Relaxed crystal structures

Ti4Co4Si7 (I4/mmm), relaxed in r2SCAN:
{"group": "I4/mmm", "cell": {"a": 12.427, "c": 4.882}, "sites": [["Ti", "8h", 0.3642, 0.3642, 0], ["Ti", "8i", 0.1935, 0, 0], ["Co", "16k", 0.1494, 0.6494, 0.25], ["Si", "4e", 0, 0, 0.2497], ["Si", "8h", 0.2072, 0.2072, 0], ["Si", "8i", 0.4054, 0, 0], ["Si", "8j", 0.2043, 0.5, 0]]}

Ti4Ni4Be2Si5 (I4/mmm), relaxed in r2SCAN:
{"group": "I4/mmm", "cell": {"a": 12.356, "c": 4.838}, "sites": [["Ti", "8h", 0.3652, 0.3652, 0], ["Ti", "8i", 0.1936, 0, 0], ["Ni", "16k", 0.1494, 0.6494, 0.25], ["Si", "4e", 0, 0, 0.2489], ["Si", "8h", 0.2059, 0.2059, 0], ["Be", "8i", 0.404, 0, 0], ["Si", "8j", 0.1922, 0.5, 0]]}

Ti4Co4Be2Si5 (I4/mmm), relaxed in r2SCAN:
{"group": "I4/mmm", "cell": {"a": 12.255, "c": 4.865}, "sites": [["Ti", "8h", 0.3636, 0.3636, 0], ["Ti", "8i", 0.1937, 0, 0], ["Co", "16k", 0.1488, 0.6488, 0.25], ["Si", "4e", 0, 0, 0.2488], ["Si", "8h", 0.2075, 0.2075, 0], ["Be", "8i", 0.3964, 0, 0], ["Si", "8j", 0.1918, 0.5, 0]]}
